Relaxed structures from a DFT study of W at the Σ5 (210)[001] symmetric tilt grain boundary in bcc Mo

They can include metastable forms and reference structures, such as a clean host or a free molecule. Learned potentials proposed many of the starting structures, and made any amorphous part.

A periodic cell (Mo145W), relaxed in r2SCAN with the first 21 atoms held:
146
Lattice="12.6031 0 0 0 7.0453 0 0 0 26.1918" pbc="T T T"
Mo 9.452 1.679 0
Mo 4.401 1.765 0.131
Mo 6.965 1.769 0.29
Mo 2.405 4.184 1.033
Mo 5.536 4.225 1.046
Mo 8.645 4.182 1.039
Mo 11.814 4.15 1.012
Mo 0.781 6.439 1.406
Mo 10.29 6.401 1.434
Mo 7.126 6.347 1.508
Mo 3.927 6.376 1.476
Mo 11.779 6.347 24.684
Mo 2.375 6.376 24.716
Mo 5.52 6.439 24.786
Mo 8.614 6.401 24.758
Mo 0.765 4.225 25.146
Mo 3.897 4.184 25.158
Mo 7.091 4.15 25.18
Mo 10.26 4.182 25.152
Mo 11.94 1.769 25.902
Mo 1.901 1.765 26.061
Mo 11.821 1.42 2.277
Mo 2.432 1.409 2.37
Mo 5.534 1.387 2.484
Mo 8.664 1.394 2.453
Mo 0.816 3.527 3.028
Mo 10.245 3.527 3.042
Mo 3.979 3.536 3.07
Mo 7.098 3.529 3.09
Mo 2.385 5.666 3.699
Mo 5.534 5.657 3.746
Mo 8.686 5.656 3.725
Mo 11.84 5.667 3.663
Mo 0.806 0.695 4.402
Mo 3.953 0.698 4.45
Mo 10.269 0.691 4.423
Mo 7.109 0.697 4.469
Mo 2.382 2.834 5.138
Mo 11.835 2.832 5.11
Mo 5.532 2.839 5.197
Mo 8.683 2.833 5.171
Mo 0.809 4.937 5.812
Mo 3.959 4.944 5.848
Mo 10.261 4.935 5.824
Mo 7.11 4.944 5.863
Mo 2.384 0.004 6.534
Mo 11.836 0.002 6.509
Mo 5.533 0.004 6.591
Mo 8.687 0.001 6.561
Mo 0.807 2.106 7.233
Mo 10.26 2.105 7.249
Mo 3.956 2.113 7.273
Mo 7.107 2.114 7.286
Mo 2.383 4.217 7.925
Mo 11.837 4.213 7.898
Mo 5.536 4.217 7.989
Mo 8.688 4.216 7.955
Mo 0.807 6.353 8.63
Mo 10.256 6.352 8.646
Mo 3.965 6.355 8.673
Mo 7.108 6.353 8.69
Mo 2.385 1.392 9.375
W 5.534 1.383 9.443
Mo 8.681 1.387 9.397
Mo 11.833 1.393 9.353
Mo 0.789 3.52 10.007
Mo 10.277 3.514 10.025
Mo 3.941 3.523 10.055
Mo 7.115 3.526 10.069
Mo 11.835 5.663 10.611
Mo 8.734 5.644 10.715
Mo 2.358 5.653 10.65
Mo 5.526 5.632 10.827
Mo 0.825 0.701 11.597
Mo 10.228 0.678 11.623
Mo 3.989 0.646 11.661
Mo 7.078 0.618 11.685
Mo 11.835 2.825 12.052
Mo 2.339 2.873 12.057
Mo 5.513 2.909 12.083
Mo 8.71 2.87 12.065
Mo 0.632 5.288 12.819
Mo 10.664 5.285 12.949
Mo 3.118 5.366 13.108
Mo 8.17 5.299 13.208
Mo 5.613 5.284 13.391
Mo 7.067 2.831 14.142
Mo 0.795 2.903 14.11
Mo 3.959 2.866 14.134
Mo 10.202 2.871 14.131
Mo 11.82 0.609 14.5
Mo 2.312 0.654 14.529
Mo 5.483 0.706 14.604
Mo 8.681 0.672 14.565
Mo 0.79 5.633 15.381
Mo 10.173 5.641 15.458
Mo 3.94 5.659 15.553
Mo 7.07 5.664 15.577
Mo 2.363 3.525 16.14
Mo 11.791 3.526 16.124
Mo 5.505 3.523 16.187
Mo 8.626 3.515 16.164
Mo 0.766 1.386 16.76
Mo 3.919 1.396 16.822
Mo 7.071 1.394 16.839
Mo 10.221 1.386 16.793
Mo 2.336 6.361 17.52
Mo 8.652 6.354 17.543
Mo 11.799 6.357 17.498
Mo 5.496 6.355 17.564
Mo 0.77 4.22 18.208
Mo 10.223 4.218 18.232
Mo 3.922 4.219 18.27
Mo 7.072 4.213 18.293
Mo 2.344 2.116 18.921
Mo 8.645 2.108 18.942
Mo 11.795 2.114 18.907
Mo 5.495 2.107 18.96
Mo 0.769 0.005 19.605
Mo 10.22 0.003 19.628
Mo 3.919 0.005 19.66
Mo 7.071 0.002 19.683
Mo 2.345 4.946 20.346
Mo 11.797 4.945 20.327
Mo 5.497 4.938 20.381
Mo 8.648 4.939 20.366
Mo 0.767 2.838 20.995
Mo 10.219 2.835 21.019
Mo 3.917 2.835 21.054
Mo 7.068 2.833 21.083
Mo 2.349 0.699 21.744
Mo 11.796 0.698 21.724
Mo 5.497 0.696 21.789
Mo 8.636 0.694 21.768
Mo 0.77 5.657 22.447
Mo 3.921 5.665 22.494
Mo 7.069 5.669 22.529
Mo 10.22 5.659 22.468
Mo 2.326 3.536 23.122
Mo 8.663 3.53 23.148
Mo 11.811 3.53 23.1
Mo 5.489 3.527 23.164
Mo 0.766 1.387 23.71
Mo 10.24 1.397 23.739
Mo 3.869 1.408 23.821
Mo 7.081 1.422 23.917

A periodic cell (Mo145W), relaxed in r2SCAN with the first 21 atoms held:
146
Lattice="12.6031 0 0 0 7.0453 0 0 0 26.1918" pbc="T T T"
Mo 9.452 1.679 0
Mo 4.401 1.765 0.131
Mo 6.965 1.769 0.29
Mo 2.405 4.184 1.033
Mo 5.536 4.225 1.046
Mo 8.645 4.182 1.039
Mo 11.814 4.15 1.012
Mo 0.781 6.439 1.406
Mo 10.29 6.401 1.434
Mo 7.126 6.347 1.508
Mo 3.927 6.376 1.476
Mo 11.779 6.347 24.684
Mo 2.375 6.376 24.716
Mo 5.52 6.439 24.786
Mo 8.614 6.401 24.758
Mo 0.765 4.225 25.146
Mo 3.897 4.184 25.158
Mo 7.091 4.15 25.18
Mo 10.26 4.182 25.152
Mo 11.94 1.769 25.902
Mo 1.901 1.765 26.061
Mo 11.82 1.42 2.277
Mo 2.431 1.409 2.369
Mo 5.535 1.388 2.484
Mo 8.664 1.393 2.453
Mo 0.815 3.526 3.027
Mo 10.244 3.527 3.043
Mo 3.979 3.535 3.07
Mo 7.098 3.529 3.09
Mo 2.383 5.665 3.698
Mo 5.534 5.657 3.744
Mo 8.686 5.656 3.726
Mo 11.838 5.667 3.663
Mo 0.805 0.694 4.402
Mo 3.952 0.697 4.448
Mo 10.268 0.691 4.424
Mo 7.109 0.697 4.469
Mo 2.381 2.833 5.137
Mo 11.834 2.832 5.11
Mo 5.532 2.839 5.197
Mo 8.682 2.833 5.172
Mo 0.808 4.936 5.811
Mo 3.959 4.943 5.847
Mo 10.259 4.935 5.825
Mo 7.109 4.943 5.864
Mo 2.383 0.003 6.534
Mo 11.834 0.001 6.508
Mo 5.532 0.003 6.586
Mo 8.685 0.001 6.568
Mo 0.805 2.105 7.232
Mo 3.955 2.111 7.27
Mo 7.106 2.112 7.287
Mo 10.258 2.105 7.252
Mo 2.383 4.215 7.923
Mo 11.837 4.213 7.899
Mo 5.533 4.218 7.986
Mo 8.686 4.213 7.959
Mo 10.254 6.35 8.648
Mo 0.806 6.352 8.629
Mo 3.966 6.356 8.672
Mo 7.105 6.352 8.692
Mo 2.381 1.392 9.373
Mo 5.535 1.381 9.432
W 8.681 1.387 9.408
Mo 11.829 1.392 9.353
Mo 0.792 3.52 10.005
Mo 10.277 3.516 10.028
Mo 3.938 3.519 10.051
Mo 7.112 3.525 10.07
Mo 2.363 5.653 10.641
Mo 11.839 5.663 10.617
Mo 8.733 5.644 10.729
Mo 5.514 5.628 10.817
Mo 0.823 0.702 11.593
Mo 10.226 0.676 11.62
Mo 7.082 0.613 11.687
Mo 3.988 0.651 11.664
Mo 11.84 2.825 12.052
Mo 2.342 2.869 12.057
Mo 5.506 2.899 12.084
Mo 8.705 2.876 12.064
Mo 0.676 5.284 12.807
Mo 10.718 5.282 12.973
Mo 3.167 5.373 13.09
Mo 8.222 5.293 13.233
Mo 5.655 5.283 13.378
Mo 7.069 2.828 14.142
Mo 0.789 2.904 14.108
Mo 3.959 2.871 14.134
Mo 10.196 2.865 14.132
Mo 2.311 0.648 14.526
Mo 11.822 0.61 14.503
Mo 5.476 0.702 14.599
Mo 8.676 0.675 14.57
Mo 0.781 5.63 15.372
Mo 10.173 5.642 15.47
Mo 3.941 5.656 15.546
Mo 7.07 5.663 15.58
Mo 2.359 3.524 16.138
Mo 11.787 3.524 16.124
Mo 5.507 3.521 16.185
Mo 8.624 3.515 16.167
Mo 0.764 1.384 16.757
Mo 3.917 1.395 16.819
Mo 7.069 1.393 16.839
Mo 10.22 1.386 16.796
Mo 2.335 6.36 17.518
Mo 8.65 6.353 17.545
Mo 11.798 6.356 17.499
Mo 5.494 6.354 17.563
Mo 0.769 4.219 18.206
Mo 10.221 4.217 18.235
Mo 3.92 4.218 18.267
Mo 7.071 4.212 18.294
Mo 2.343 2.115 18.92
Mo 8.643 2.107 18.944
Mo 11.794 2.114 18.907
Mo 5.493 2.107 18.959
Mo 0.769 0.004 19.604
Mo 10.219 0.002 19.631
Mo 3.917 0.005 19.658
Mo 7.069 0.002 19.683
Mo 2.344 4.945 20.345
Mo 11.797 4.944 20.328
Mo 5.495 4.937 20.381
Mo 8.647 4.938 20.367
Mo 0.767 2.838 20.994
Mo 10.219 2.835 21.02
Mo 3.916 2.835 21.053
Mo 7.067 2.832 21.083
Mo 2.349 0.699 21.743
Mo 11.796 0.697 21.724
Mo 5.495 0.695 21.788
Mo 8.636 0.693 21.769
Mo 0.77 5.657 22.447
Mo 3.92 5.664 22.493
Mo 7.068 5.669 22.53
Mo 10.22 5.658 22.468
Mo 2.326 3.536 23.122
Mo 8.663 3.529 23.149
Mo 11.811 3.53 23.101
Mo 5.489 3.526 23.164
Mo 0.766 1.387 23.709
Mo 10.24 1.397 23.739
Mo 3.869 1.408 23.821
Mo 7.08 1.422 23.917

A periodic cell (Mo145W), relaxed in r2SCAN with the first 21 atoms held:
146
Lattice="12.6031 0 0 0 7.0453 0 0 0 26.1918" pbc="T T T"
Mo 9.452 1.679 0
Mo 4.401 1.765 0.131
Mo 6.965 1.769 0.29
Mo 2.405 4.184 1.033
Mo 5.536 4.225 1.046
Mo 8.645 4.182 1.039
Mo 11.814 4.15 1.012
Mo 0.781 6.439 1.406
Mo 10.29 6.401 1.434
Mo 7.126 6.347 1.508
Mo 3.927 6.376 1.476
Mo 11.779 6.347 24.684
Mo 2.375 6.376 24.716
Mo 5.52 6.439 24.786
Mo 8.614 6.401 24.758
Mo 0.765 4.225 25.146
Mo 3.897 4.184 25.158
Mo 7.091 4.15 25.18
Mo 10.26 4.182 25.152
Mo 11.94 1.769 25.902
Mo 1.901 1.765 26.061
Mo 11.822 1.42 2.277
Mo 2.432 1.409 2.37
Mo 5.534 1.387 2.484
Mo 8.664 1.394 2.453
Mo 0.816 3.527 3.028
Mo 10.245 3.526 3.042
Mo 3.979 3.536 3.07
Mo 7.098 3.529 3.09
Mo 2.384 5.665 3.7
Mo 5.534 5.657 3.745
Mo 8.686 5.655 3.724
Mo 11.84 5.667 3.663
Mo 0.806 0.695 4.403
Mo 3.953 0.698 4.45
Mo 10.269 0.691 4.423
Mo 7.109 0.697 4.468
Mo 2.382 2.834 5.138
Mo 11.834 2.832 5.109
Mo 5.533 2.839 5.197
Mo 8.683 2.833 5.172
Mo 0.809 4.936 5.812
Mo 3.959 4.943 5.848
Mo 10.26 4.935 5.823
Mo 7.109 4.944 5.863
Mo 2.384 0.004 6.538
Mo 11.835 0.001 6.508
Mo 5.533 0.003 6.588
Mo 8.685 0.001 6.562
Mo 0.807 2.106 7.234
Mo 10.259 2.104 7.249
Mo 3.956 2.113 7.272
Mo 7.107 2.113 7.285
Mo 2.384 4.213 7.927
Mo 11.835 4.213 7.897
Mo 5.537 4.218 7.988
Mo 8.686 4.216 7.955
Mo 0.806 6.351 8.629
Mo 10.254 6.352 8.646
Mo 3.967 6.355 8.673
Mo 7.106 6.356 8.692
W 2.382 1.392 9.381
Mo 5.531 1.381 9.436
Mo 8.682 1.387 9.396
Mo 11.835 1.393 9.353
Mo 0.787 3.522 10.008
Mo 10.275 3.514 10.025
Mo 3.941 3.524 10.055
Mo 7.115 3.523 10.067
Mo 11.832 5.664 10.613
Mo 8.729 5.643 10.713
Mo 2.359 5.654 10.652
Mo 5.53 5.627 10.828
Mo 0.823 0.703 11.591
Mo 10.225 0.677 11.623
Mo 3.987 0.648 11.659
Mo 7.079 0.616 11.691
Mo 11.832 2.825 12.053
Mo 2.341 2.875 12.055
Mo 5.516 2.9 12.086
Mo 8.708 2.868 12.064
Mo 0.625 5.284 12.82
Mo 10.656 5.285 12.947
Mo 3.11 5.369 13.111
Mo 8.161 5.3 13.207
Mo 5.605 5.281 13.392
Mo 7.066 2.83 14.142
Mo 0.797 2.902 14.109
Mo 3.958 2.865 14.134
Mo 10.201 2.87 14.13
Mo 11.819 0.607 14.501
Mo 2.312 0.654 14.531
Mo 5.483 0.703 14.603
Mo 8.681 0.671 14.563
Mo 0.789 5.632 15.382
Mo 10.171 5.639 15.457
Mo 3.938 5.657 15.553
Mo 7.068 5.661 15.577
Mo 2.362 3.523 16.14
Mo 11.791 3.524 16.123
Mo 5.504 3.52 16.187
Mo 8.625 3.513 16.165
Mo 0.765 1.385 16.76
Mo 3.918 1.394 16.821
Mo 7.07 1.392 16.839
Mo 10.221 1.384 16.792
Mo 2.335 6.359 17.521
Mo 8.652 6.352 17.542
Mo 11.798 6.355 17.497
Mo 5.496 6.353 17.564
Mo 0.77 4.218 18.208
Mo 10.222 4.216 18.231
Mo 3.921 4.217 18.27
Mo 7.072 4.211 18.293
Mo 2.344 2.114 18.921
Mo 8.644 2.106 18.942
Mo 11.794 2.113 18.907
Mo 5.495 2.106 18.96
Mo 0.768 0.003 19.605
Mo 10.219 0.001 19.628
Mo 3.918 0.004 19.66
Mo 7.071 0.001 19.683
Mo 2.344 4.945 20.346
Mo 11.797 4.944 20.327
Mo 5.497 4.937 20.381
Mo 8.648 4.937 20.365
Mo 0.766 2.837 20.995
Mo 10.219 2.834 21.019
Mo 3.917 2.834 21.054
Mo 7.068 2.831 21.083
Mo 2.349 0.698 21.744
Mo 11.796 0.697 21.724
Mo 5.496 0.694 21.789
Mo 8.636 0.693 21.768
Mo 0.77 5.656 22.447
Mo 3.921 5.664 22.494
Mo 7.069 5.668 22.529
Mo 10.22 5.658 22.467
Mo 2.326 3.535 23.122
Mo 8.663 3.529 23.148
Mo 11.811 3.53 23.101
Mo 5.489 3.526 23.164
Mo 0.766 1.386 23.71
Mo 10.24 1.396 23.739
Mo 3.869 1.407 23.821
Mo 7.081 1.422 23.917

A periodic cell (Mo145W), relaxed in r2SCAN with the first 21 atoms held:
146
Lattice="12.6031 0 0 0 7.0453 0 0 0 26.1918" pbc="T T T"
Mo 9.452 1.679 0
Mo 4.401 1.765 0.131
Mo 6.965 1.769 0.29
Mo 2.405 4.184 1.033
Mo 5.536 4.225 1.046
Mo 8.645 4.182 1.039
Mo 11.814 4.15 1.012
Mo 0.781 6.439 1.406
Mo 10.29 6.401 1.434
Mo 7.126 6.347 1.508
Mo 3.927 6.376 1.476
Mo 11.779 6.347 24.684
Mo 2.375 6.376 24.716
Mo 5.52 6.439 24.786
Mo 8.614 6.401 24.758
Mo 0.765 4.225 25.146
Mo 3.897 4.184 25.158
Mo 7.091 4.15 25.18
Mo 10.26 4.182 25.152
Mo 11.94 1.769 25.902
Mo 1.901 1.765 26.061
Mo 11.821 1.42 2.277
Mo 2.431 1.409 2.369
Mo 5.534 1.387 2.484
Mo 8.664 1.393 2.453
Mo 0.816 3.526 3.028
Mo 10.244 3.526 3.042
Mo 3.979 3.535 3.07
Mo 7.098 3.528 3.09
Mo 2.383 5.665 3.699
Mo 5.534 5.656 3.745
Mo 8.686 5.655 3.725
Mo 11.839 5.667 3.664
Mo 0.805 0.694 4.403
Mo 3.953 0.697 4.449
Mo 10.268 0.69 4.424
Mo 7.109 0.696 4.468
Mo 2.382 2.833 5.137
Mo 11.834 2.831 5.109
Mo 5.532 2.837 5.199
Mo 8.682 2.832 5.171
Mo 0.809 4.935 5.812
Mo 3.959 4.943 5.847
Mo 10.26 4.934 5.824
Mo 7.109 4.942 5.863
Mo 2.385 0.002 6.534
Mo 11.835 0.001 6.511
Mo 5.533 0.002 6.588
Mo 8.684 -0.001 6.562
Mo 0.806 2.105 7.233
Mo 3.955 2.111 7.271
Mo 7.107 2.112 7.285
Mo 10.258 2.103 7.25
Mo 2.385 4.215 7.924
Mo 11.836 4.208 7.9
Mo 5.535 4.218 7.988
Mo 8.685 4.215 7.956
Mo 0.808 6.35 8.628
Mo 10.253 6.349 8.646
Mo 3.967 6.356 8.674
Mo 7.106 6.354 8.693
Mo 2.38 1.39 9.375
Mo 5.534 1.38 9.435
Mo 8.685 1.385 9.399
W 11.833 1.391 9.358
Mo 0.792 3.521 10.007
Mo 10.275 3.515 10.027
Mo 3.94 3.519 10.053
Mo 7.113 3.522 10.068
Mo 2.364 5.651 10.647
Mo 11.835 5.663 10.614
Mo 8.729 5.641 10.722
Mo 5.524 5.626 10.823
Mo 0.826 0.703 11.588
Mo 10.225 0.677 11.617
Mo 3.99 0.646 11.667
Mo 7.079 0.611 11.693
Mo 11.836 2.825 12.05
Mo 2.343 2.87 12.058
Mo 5.511 2.898 12.083
Mo 8.705 2.867 12.066
Mo 0.65 5.284 12.812
Mo 10.686 5.281 12.96
Mo 3.138 5.375 13.103
Mo 8.19 5.296 13.22
Mo 5.629 5.279 13.388
Mo 7.066 2.828 14.142
Mo 0.79 2.903 14.108
Mo 3.958 2.868 14.134
Mo 10.199 2.867 14.131
Mo 2.31 0.65 14.528
Mo 11.82 0.607 14.502
Mo 5.478 0.701 14.599
Mo 8.678 0.671 14.567
Mo 0.785 5.63 15.376
Mo 10.172 5.639 15.462
Mo 3.939 5.656 15.551
Mo 7.069 5.66 15.579
Mo 2.359 3.522 16.139
Mo 11.788 3.523 16.124
Mo 5.504 3.519 16.186
Mo 8.624 3.513 16.166
Mo 0.764 1.383 16.759
Mo 3.917 1.393 16.82
Mo 7.069 1.391 16.839
Mo 10.219 1.384 16.794
Mo 2.334 6.358 17.519
Mo 8.65 6.351 17.544
Mo 11.797 6.355 17.498
Mo 5.494 6.352 17.564
Mo 0.769 4.218 18.207
Mo 10.221 4.215 18.233
Mo 3.92 4.216 18.269
Mo 7.071 4.21 18.293
Mo 2.343 2.114 18.92
Mo 8.643 2.105 18.943
Mo 11.794 2.112 18.907
Mo 5.494 2.105 18.96
Mo 0.768 0.003 19.604
Mo 10.218 0.001 19.629
Mo 3.917 0.003 19.659
Mo 7.07 0 19.683
Mo 2.344 4.944 20.345
Mo 11.796 4.943 20.328
Mo 5.496 4.936 20.381
Mo 8.647 4.937 20.366
Mo 0.766 2.837 20.995
Mo 10.218 2.834 21.019
Mo 3.916 2.834 21.054
Mo 7.067 2.831 21.083
Mo 2.349 0.698 21.744
Mo 11.796 0.696 21.724
Mo 5.495 0.694 21.789
Mo 8.636 0.693 21.768
Mo 0.77 5.656 22.447
Mo 3.92 5.663 22.494
Mo 7.068 5.668 22.529
Mo 10.22 5.657 22.468
Mo 2.326 3.535 23.122
Mo 8.663 3.529 23.148
Mo 11.811 3.529 23.101
Mo 5.489 3.526 23.164
Mo 0.766 1.386 23.709
Mo 10.239 1.396 23.739
Mo 3.869 1.407 23.821
Mo 7.08 1.421 23.917

A periodic cell (Mo145W), relaxed in r2SCAN with the first 21 atoms held:
146
Lattice="12.6031 0 0 0 7.0453 0 0 0 26.1918" pbc="T T T"
Mo 9.452 1.679 0
Mo 4.401 1.765 0.131
Mo 6.965 1.769 0.29
Mo 2.405 4.184 1.033
Mo 5.536 4.225 1.046
Mo 8.645 4.182 1.039
Mo 11.814 4.15 1.012
Mo 0.781 6.439 1.406
Mo 10.29 6.401 1.434
Mo 7.126 6.347 1.508
Mo 3.927 6.376 1.476
Mo 11.779 6.347 24.684
Mo 2.375 6.376 24.716
Mo 5.52 6.439 24.786
Mo 8.614 6.401 24.758
Mo 0.765 4.225 25.146
Mo 3.897 4.184 25.158
Mo 7.091 4.15 25.18
Mo 10.26 4.182 25.152
Mo 11.94 1.769 25.902
Mo 1.901 1.765 26.061
Mo 11.82 1.421 2.276
Mo 2.431 1.409 2.369
Mo 5.534 1.388 2.483
Mo 8.664 1.394 2.453
Mo 0.815 3.527 3.027
Mo 10.244 3.527 3.042
Mo 3.979 3.536 3.07
Mo 7.098 3.53 3.091
Mo 2.384 5.666 3.697
Mo 5.534 5.658 3.744
Mo 8.686 5.656 3.725
Mo 11.838 5.668 3.662
Mo 0.805 0.696 4.402
Mo 3.952 0.699 4.449
Mo 10.268 0.692 4.423
Mo 7.109 0.698 4.468
Mo 2.382 2.834 5.136
Mo 11.833 2.832 5.109
Mo 5.532 2.839 5.198
Mo 8.682 2.833 5.172
Mo 0.808 4.939 5.809
Mo 3.96 4.945 5.846
Mo 10.259 4.937 5.823
Mo 7.109 4.944 5.864
Mo 2.383 0.004 6.533
Mo 11.834 0.002 6.507
Mo 5.532 0.004 6.587
Mo 8.685 0.001 6.564
Mo 0.805 2.107 7.233
Mo 10.257 2.106 7.249
Mo 3.956 2.113 7.269
Mo 7.106 2.114 7.286
Mo 2.385 4.218 7.92
Mo 11.834 4.215 7.896
Mo 5.535 4.219 7.987
Mo 8.685 4.216 7.958
Mo 0.806 6.352 8.628
Mo 10.252 6.353 8.648
Mo 3.967 6.358 8.672
Mo 7.106 6.357 8.693
Mo 2.383 1.393 9.37
Mo 5.534 1.382 9.434
Mo 8.681 1.387 9.4
Mo 11.83 1.394 9.35
W 0.791 3.521 10.002
Mo 10.277 3.514 10.028
Mo 3.936 3.522 10.053
Mo 7.113 3.524 10.069
Mo 2.363 5.656 10.644
Mo 11.835 5.666 10.615
Mo 8.732 5.643 10.725
Mo 5.52 5.629 10.821
Mo 0.821 0.706 11.59
Mo 10.224 0.674 11.627
Mo 3.989 0.648 11.665
Mo 7.08 0.611 11.692
Mo 11.837 2.83 12.054
Mo 2.341 2.872 12.06
Mo 5.509 2.901 12.083
Mo 8.705 2.871 12.065
Mo 0.664 5.288 12.806
Mo 10.703 5.283 12.969
Mo 3.153 5.368 13.098
Mo 8.207 5.295 13.226
Mo 5.642 5.282 13.384
Mo 7.068 2.828 14.142
Mo 0.789 2.904 14.112
Mo 3.961 2.868 14.138
Mo 10.195 2.865 14.135
Mo 2.311 0.648 14.53
Mo 11.82 0.609 14.503
Mo 5.478 0.702 14.6
Mo 8.677 0.673 14.569
Mo 0.782 5.629 15.372
Mo 10.172 5.64 15.468
Mo 3.94 5.656 15.549
Mo 7.069 5.661 15.581
Mo 2.359 3.523 16.14
Mo 11.787 3.523 16.126
Mo 5.506 3.52 16.187
Mo 8.623 3.513 16.168
Mo 0.764 1.382 16.758
Mo 3.917 1.393 16.821
Mo 7.069 1.392 16.84
Mo 10.22 1.384 16.797
Mo 2.334 6.359 17.52
Mo 8.65 6.352 17.545
Mo 11.798 6.355 17.5
Mo 5.494 6.353 17.564
Mo 0.769 4.218 18.206
Mo 10.221 4.216 18.235
Mo 3.92 4.217 18.268
Mo 7.07 4.211 18.295
Mo 2.343 2.114 18.921
Mo 8.643 2.105 18.944
Mo 11.794 2.112 18.908
Mo 5.493 2.106 18.96
Mo 0.768 0.003 19.605
Mo 10.219 0.001 19.631
Mo 3.917 0.004 19.659
Mo 7.069 0.001 19.684
Mo 2.344 4.944 20.346
Mo 11.796 4.943 20.328
Mo 5.495 4.936 20.381
Mo 8.647 4.937 20.367
Mo 0.766 2.837 20.995
Mo 10.218 2.834 21.02
Mo 3.916 2.834 21.054
Mo 7.067 2.831 21.084
Mo 2.349 0.698 21.744
Mo 11.796 0.696 21.724
Mo 5.495 0.694 21.789
Mo 8.636 0.692 21.769
Mo 0.77 5.656 22.447
Mo 3.92 5.664 22.494
Mo 7.068 5.668 22.53
Mo 10.22 5.657 22.469
Mo 2.326 3.535 23.122
Mo 8.663 3.529 23.149
Mo 11.811 3.529 23.101
Mo 5.489 3.526 23.164
Mo 0.766 1.386 23.71
Mo 10.24 1.396 23.739
Mo 3.869 1.407 23.821
Mo 7.08 1.422 23.917

A periodic cell (Mo145W), relaxed in r2SCAN with the first 21 atoms held:
146
Lattice="12.6031 0 0 0 7.0453 0 0 0 26.1918" pbc="T T T"
Mo 9.452 1.679 0
Mo 4.401 1.765 0.131
Mo 6.965 1.769 0.29
Mo 2.405 4.184 1.033
Mo 5.536 4.225 1.046
Mo 8.645 4.182 1.039
Mo 11.814 4.15 1.012
Mo 0.781 6.439 1.406
Mo 10.29 6.401 1.434
Mo 7.126 6.347 1.508
Mo 3.927 6.376 1.476
Mo 11.779 6.347 24.684
Mo 2.375 6.376 24.716
Mo 5.52 6.439 24.786
Mo 8.614 6.401 24.758
Mo 0.765 4.225 25.146
Mo 3.897 4.184 25.158
Mo 7.091 4.15 25.18
Mo 10.26 4.182 25.152
Mo 11.94 1.769 25.902
Mo 1.901 1.765 26.061
Mo 11.821 1.42 2.276
Mo 2.431 1.409 2.37
Mo 5.533 1.387 2.484
Mo 8.664 1.393 2.452
Mo 0.816 3.526 3.028
Mo 10.244 3.526 3.041
Mo 3.978 3.536 3.071
Mo 7.097 3.528 3.09
Mo 2.383 5.665 3.7
Mo 5.533 5.656 3.745
Mo 8.685 5.655 3.723
Mo 11.839 5.666 3.662
Mo 0.805 0.695 4.402
Mo 3.952 0.698 4.45
Mo 10.269 0.691 4.422
Mo 7.108 0.696 4.467
Mo 2.381 2.833 5.14
Mo 11.834 2.831 5.109
Mo 5.531 2.838 5.199
Mo 8.682 2.833 5.171
Mo 0.809 4.936 5.812
Mo 3.958 4.943 5.848
Mo 10.26 4.935 5.821
Mo 7.107 4.943 5.862
Mo 2.383 0.002 6.538
Mo 11.836 0 6.507
Mo 5.53 0.003 6.588
Mo 8.684 0.001 6.557
Mo 0.806 2.105 7.234
Mo 10.259 2.104 7.246
Mo 3.954 2.112 7.273
Mo 7.105 2.112 7.284
Mo 2.383 4.215 7.929
Mo 11.837 4.211 7.896
Mo 5.532 4.217 7.989
Mo 8.685 4.215 7.953
Mo 0.808 6.352 8.631
Mo 10.257 6.352 8.639
Mo 3.964 6.355 8.677
Mo 7.102 6.356 8.685
Mo 2.381 1.391 9.378
Mo 5.529 1.378 9.437
Mo 8.681 1.385 9.394
Mo 11.834 1.393 9.35
Mo 0.786 3.518 10.009
Mo 10.275 3.514 10.021
Mo 3.939 3.52 10.057
Mo 7.114 3.521 10.065
Mo 11.83 5.663 10.611
Mo 2.355 5.649 10.658
W 8.725 5.648 10.704
Mo 5.537 5.624 10.834
Mo 0.828 0.696 11.599
Mo 10.227 0.68 11.614
Mo 3.986 0.636 11.671
Mo 7.076 0.614 11.684
Mo 11.832 2.821 12.052
Mo 2.338 2.873 12.057
Mo 5.512 2.902 12.087
Mo 8.707 2.876 12.063
Mo 0.587 5.286 12.833
Mo 10.611 5.269 12.923
Mo 3.069 5.363 13.125
Mo 8.115 5.312 13.198
Mo 5.568 5.278 13.4
Mo 7.062 2.834 14.141
Mo 0.798 2.896 14.112
Mo 3.955 2.858 14.136
Mo 10.201 2.869 14.128
Mo 11.813 0.603 14.501
Mo 2.311 0.658 14.535
Mo 5.487 0.703 14.606
Mo 8.681 0.67 14.564
Mo 0.797 5.633 15.393
Mo 10.173 5.638 15.445
Mo 3.936 5.658 15.559
Mo 7.065 5.66 15.578
Mo 2.363 3.521 16.143
Mo 11.792 3.524 16.123
Mo 5.501 3.519 16.189
Mo 8.625 3.514 16.163
Mo 0.764 1.385 16.765
Mo 3.919 1.394 16.825
Mo 7.071 1.392 16.838
Mo 10.221 1.385 16.791
Mo 2.334 6.358 17.523
Mo 8.653 6.352 17.541
Mo 11.797 6.355 17.497
Mo 5.496 6.353 17.567
Mo 0.769 4.218 18.211
Mo 10.222 4.216 18.229
Mo 3.921 4.216 18.274
Mo 7.073 4.211 18.292
Mo 2.343 2.112 18.923
Mo 8.645 2.106 18.941
Mo 11.794 2.113 18.907
Mo 5.495 2.105 18.962
Mo 0.767 0.003 19.607
Mo 10.219 0.001 19.627
Mo 3.918 0.003 19.662
Mo 7.072 0.001 19.683
Mo 2.344 4.944 20.347
Mo 11.796 4.944 20.327
Mo 5.497 4.936 20.383
Mo 8.648 4.937 20.365
Mo 0.766 2.837 20.997
Mo 10.219 2.834 21.018
Mo 3.917 2.834 21.056
Mo 7.068 2.831 21.083
Mo 2.349 0.697 21.745
Mo 11.795 0.697 21.724
Mo 5.497 0.694 21.79
Mo 8.637 0.693 21.767
Mo 0.77 5.656 22.448
Mo 3.921 5.663 22.496
Mo 7.069 5.669 22.53
Mo 10.22 5.658 22.467
Mo 2.326 3.535 23.123
Mo 8.663 3.529 23.148
Mo 11.811 3.53 23.101
Mo 5.49 3.526 23.165
Mo 0.766 1.386 23.71
Mo 10.24 1.396 23.739
Mo 3.869 1.407 23.822
Mo 7.081 1.422 23.918
